Relaxed structures from a DFT study of these cases:
- the added Al atom (originally bonded to 5 F) carrying 2 hfac (the surface has 2 F fewer) on α-AlF3(01-12) with one added AlF3 unit
- the added Al atom (originally bonded to 5 F) carrying 3 hfac (the surface has 3 F fewer) on α-AlF3(01-12) with one added AlF3 unit
- the etch reaction AlF3(s) + 3 Hhfac(g) → Al(hfac)3(g) + 3 HF(g) of bulk AlF3 (R-3c)
- the reaction Al* + 3 F* + 3 Hhfac(g) → Al(hfac)3(g) + 3 HF(g) at the added Al atom (originally bonded to 5 F) on α-AlF3(01-12) with one added AlF3 unit
- the reaction Al* + 3 F* → AlF3(g) at the added Al atom (originally bonded to 5 F) on α-AlF3(01-12) with one added AlF3 unit
- the reaction Al(hfac)3* → Al(hfac)3(g) at the added Al atom (originally bonded to 5 F) on α-AlF3(01-12) with one added AlF3 unit
- the reaction Al(hfac)2* + F* + Hhfac(g) → Al(hfac)3* + HF(g) at the added Al atom (originally bonded to 5 F) on α-AlF3(01-12) with one added AlF3 unit

They can include metastable forms and reference structures, such as a clean host or a free molecule. Learned potentials proposed many of the starting structures, and made any amorphous part.

A slab (Al49C15F162H3O6), relaxed in r2SCAN+rVV10 with the first 56 atoms held:
235
Lattice="13.872 0 0 0.5614 13.8607 0 0 0 32.5" pbc="T T F"
F 6.68 0.451 6
F 13.616 0.451 6.001
F 3.353 3.916 6
F 10.285 3.914 6.001
F 6.958 7.379 6.001
F 13.898 7.383 6
F 3.633 10.847 6
F 10.57 10.849 6.001
F 1.965 0.369 7.363
F 8.901 0.369 7.363
F 3.991 1.794 7.396
F 10.927 1.794 7.397
F 5.574 3.834 7.363
F 12.509 3.834 7.362
F 0.663 5.26 7.395
F 7.6 5.259 7.396
F 2.246 7.3 7.363
F 9.181 7.299 7.362
F 4.272 8.725 7.396
F 11.207 8.725 7.395
F 5.854 10.765 7.363
F 12.791 10.765 7.363
F 0.944 12.19 7.396
F 7.88 12.19 7.396
Al 0.153 0.141 7.579
Al 7.089 0.141 7.579
Al 3.762 3.606 7.579
Al 10.697 3.606 7.58
Al 0.434 7.072 7.579
Al 7.37 7.071 7.579
Al 4.042 10.536 7.579
Al 10.978 10.537 7.579
Al 3.605 0.18 7.966
Al 10.541 0.18 7.967
Al 0.277 3.646 7.966
Al 7.214 3.645 7.967
Al 3.886 7.111 7.966
Al 10.822 7.111 7.965
Al 0.559 10.576 7.966
Al 7.494 10.576 7.966
F 6.93 1.913 8.076
F 13.866 1.913 8.076
F 2.002 3.298 8.083
F 8.938 3.297 8.086
F 3.603 5.378 8.076
F 10.539 5.378 8.075
F 5.611 6.763 8.085
F 12.546 6.763 8.082
F 7.211 8.843 8.075
F 14.147 8.843 8.077
F 2.283 10.227 8.084
F 9.219 10.228 8.083
F 3.883 12.308 8.076
F 10.819 12.308 8.077
F 5.891 13.693 8.084
F 12.827 13.693 8.084
F 4.136 3.335 9.431
F 11.08 3.343 9.423
F 0.8 6.808 9.429
F 7.751 6.798 9.417
F 11.358 10.274 9.418
F 8.042 13.734 9.416
F 4.401 10.278 9.456
F 1.073 13.762 9.462
F 3.279 0.599 9.607
F 10.245 0.616 9.619
F 6.897 4.073 9.614
F 13.834 4.059 9.613
F 3.566 7.517 9.614
F 10.506 7.544 9.61
F 7.182 11.005 9.611
F 14.129 11.001 9.615
F 5.463 0.596 10.832
F 12.399 0.622 10.95
F 0.668 2.017 10.942
F 7.609 2.019 10.874
F 2.132 4.056 10.898
F 9.067 4.075 10.871
F 4.274 5.456 10.897
F 11.209 5.493 10.874
F 5.734 7.509 10.862
F 12.668 7.539 10.898
F 0.942 8.942 10.896
F 7.893 8.943 10.867
F 2.418 10.99 10.93
F 9.346 11.006 10.857
F 4.563 12.391 10.912
F 11.493 12.428 10.879
Al 7.208 0.277 11.127
Al 10.817 3.753 11.133
Al 7.483 7.209 11.128
Al 11.095 10.687 11.131
Al 0.278 0.276 11.223
Al 3.884 3.723 11.159
Al 0.552 7.209 11.156
Al 4.165 10.652 11.222
Al 3.749 0.261 11.311
Al 0.411 3.75 11.335
Al 7.355 3.746 11.341
Al 4.019 7.191 11.341
Al 10.95 7.226 11.341
Al 0.694 10.68 11.346
Al 7.636 10.676 11.343
Al 10.68 0.294 11.359
F 3.504 2.022 11.607
F 10.418 2.062 11.619
F 5.609 3.407 11.615
F 12.529 3.434 11.621
F 7.103 5.506 11.615
F 14.023 5.505 11.599
F 2.268 6.861 11.603
F 9.198 6.889 11.604
F 3.773 8.937 11.622
F 10.696 8.988 11.609
F 5.901 10.323 11.607
F 12.804 10.355 11.597
F 7.383 12.444 11.61
F 14.304 12.435 11.622
F 2.572 13.801 11.619
F 9.483 13.83 11.612
F 6.881 0.76 12.867
F 3.586 4.134 12.922
F 10.521 4.236 12.875
F 14.138 7.614 12.904
F 7.165 7.676 12.862
F 10.778 11.163 12.864
F 4.222 0.012 13.009
F 0.029 0.693 12.983
F 3.92 11.039 12.973
F 11.035 0.025 13.082
F 0.789 3.53 13.064
F 7.775 3.472 13.058
F 4.414 6.876 13.051
F 11.305 6.955 13.062
F 1.054 10.408 13.051
F 8.061 10.41 13.05
F 2.179 0.728 14.315
F 5.754 4.115 14.336
F 9.041 0.68 14.431
F 11.209 2.186 14.4
F 7.885 5.626 14.402
F 2.39 7.579 14.392
F 9.311 7.598 14.427
F 4.561 8.996 14.357
F 11.472 9.106 14.414
F 6.047 11.066 14.35
F 12.919 11.1 14.406
F 1.239 12.529 14.419
F 8.154 12.571 14.392
Al 7.304 0.434 14.51
F 4.269 2.098 14.464
Al 10.895 3.908 14.523
F 12.651 4.174 14.543
F 0.936 5.601 14.476
Al 7.567 7.366 14.51
Al 11.186 10.851 14.513
Al 4.027 3.857 14.59
Al 0.648 7.368 14.596
Al 0.432 0.408 14.727
Al 4.319 10.738 14.746
Al 3.882 0.341 14.758
Al 0.55 3.872 14.843
Al 10.822 0.425 14.911
Al 7.494 3.881 14.877
Al 4.152 7.318 14.852
Al 11.068 7.361 14.885
Al 0.829 10.813 14.858
Al 7.756 10.815 14.887
F 12.843 7 15.025
F 0.427 9.041 15.03
F 4.079 12.495 14.997
F 5.664 0.109 15.122
F 12.586 0.113 15.095
F 7.151 2.081 15.124
F 0.179 2.17 15.064
F 2.337 3.557 15.105
F 9.28 3.557 15.103
F 3.83 5.527 15.105
F 10.734 5.55 15.13
F 5.955 6.992 15.093
F 7.441 9.012 15.099
F 2.583 10.432 15.058
F 9.563 10.503 15.081
F 11.034 12.489 15.147
F 0.949 0.323 16.446
F 3.525 0.577 16.493
F 10.52 0.88 16.488
F 4.67 3.45 16.528
F 7.204 4.295 16.471
F 3.834 7.643 16.479
F 10.823 7.749 16.489
O 4.778 10.44 16.508
F 0.518 11.113 16.481
F 7.54 11.253 16.482
O 0.322 4.321 16.627
F 0.982 7.213 16.623
C 1.006 4.996 17.455
F 6.299 8.464 17.462
C 4.397 9.922 17.581
Al 2.192 0.354 17.737
O 2.235 2.345 17.698
C 0.495 6.418 17.707
F 13.065 6.507 17.698
O 2.797 12.391 17.667
C 2.813 3.416 17.924
C 4.358 3.45 17.916
C 2.203 4.676 18.054
C 5.437 9.029 18.297
C 3.213 10.152 18.288
C 2.485 11.327 18.275
F 4.956 2.392 18.4
F 4.879 4.541 18.417
H 2.757 5.471 18.531
F 0.989 6.996 18.781
F 14.179 12.145 18.86
O 0.855 0.687 18.989
F 4.861 8.064 19.032
H 2.938 9.412 19.024
O 3.479 0.307 19.091
F 6.129 9.817 19.138
C 1.307 11.386 19.268
F 0.83 10.172 19.559
C 0.988 1.047 20.19
F 13.087 2.577 20.231
C 3.352 0.664 20.293
F 1.776 11.924 20.432
F 5.624 0.02 20.512
F 12.63 0.519 20.742
C 13.546 1.477 20.849
C 2.177 1.089 20.908
C 4.641 0.654 21.129
F 5.026 1.928 21.352
H 2.182 1.381 21.946
F 13.708 1.769 22.146
F 4.432 0.08 22.321
